Relaxed structures: FeHfF6

In FeHfF6, one Hf atom in 4 was replaced by Y or In. All runs used one cell of 32 atoms, in which the atoms and the lattice relaxed.

FeHfF6 (Fm-3m), spin-polarized, relaxed in r2SCAN (VASP):
{"group": "Fm-3m", "cell": {"a": 8.067}, "sites": [["F", "24e", 0, 0, 0.2533], ["Fe", "4a", 0, 0, 0], ["Hf", "4b", 0, 0, 0.5]]}

FeHfF6 (Fm-3m), spin-polarized, relaxed in PBEsol (Quantum ESPRESSO):
{"group": "Fm-3m", "cell": {"a": 8.063}, "sites": [["F", "24e", 0, 0, 0.2528], ["Fe", "4a", 0, 0, 0], ["Hf", "4b", 0, 0, 0.5]]}

In substituting for Hf in FeHfF6 (Fm-3m), 1 in 4, spin-polarized, relaxed in r2SCAN (VASP):
{"group": "Pm-3m", "cell": {"a": 8.054}, "sites": [["F", "6e", 0, 0, 0.2508], ["F", "6f", 0.2411, 0.5, 0.5], ["F", "12h", 0, 0.2455, 0.5], ["Fe", "1a", 0, 0, 0], ["Fe", "3c", 0, 0.5, 0.5], ["Hf", "3d", 0, 0, 0.5], ["In", "1b", 0.5, 0.5, 0.5]]}

In substituting for Hf in FeHfF6 (Fm-3m), 1 in 4, spin-polarized, relaxed in PBEsol (Quantum ESPRESSO):
{"group": "Pm-3m", "cell": {"a": 8.048}, "sites": [["F", "6e", 0, 0, 0.2512], ["F", "6f", 0.2411, 0.5, 0.5], ["F", "12h", 0, 0.2465, 0.5], ["Fe", "1a", 0, 0, 0], ["Fe", "3c", 0, 0.5, 0.5], ["Hf", "3d", 0, 0, 0.5], ["In", "1b", 0.5, 0.5, 0.5]]}
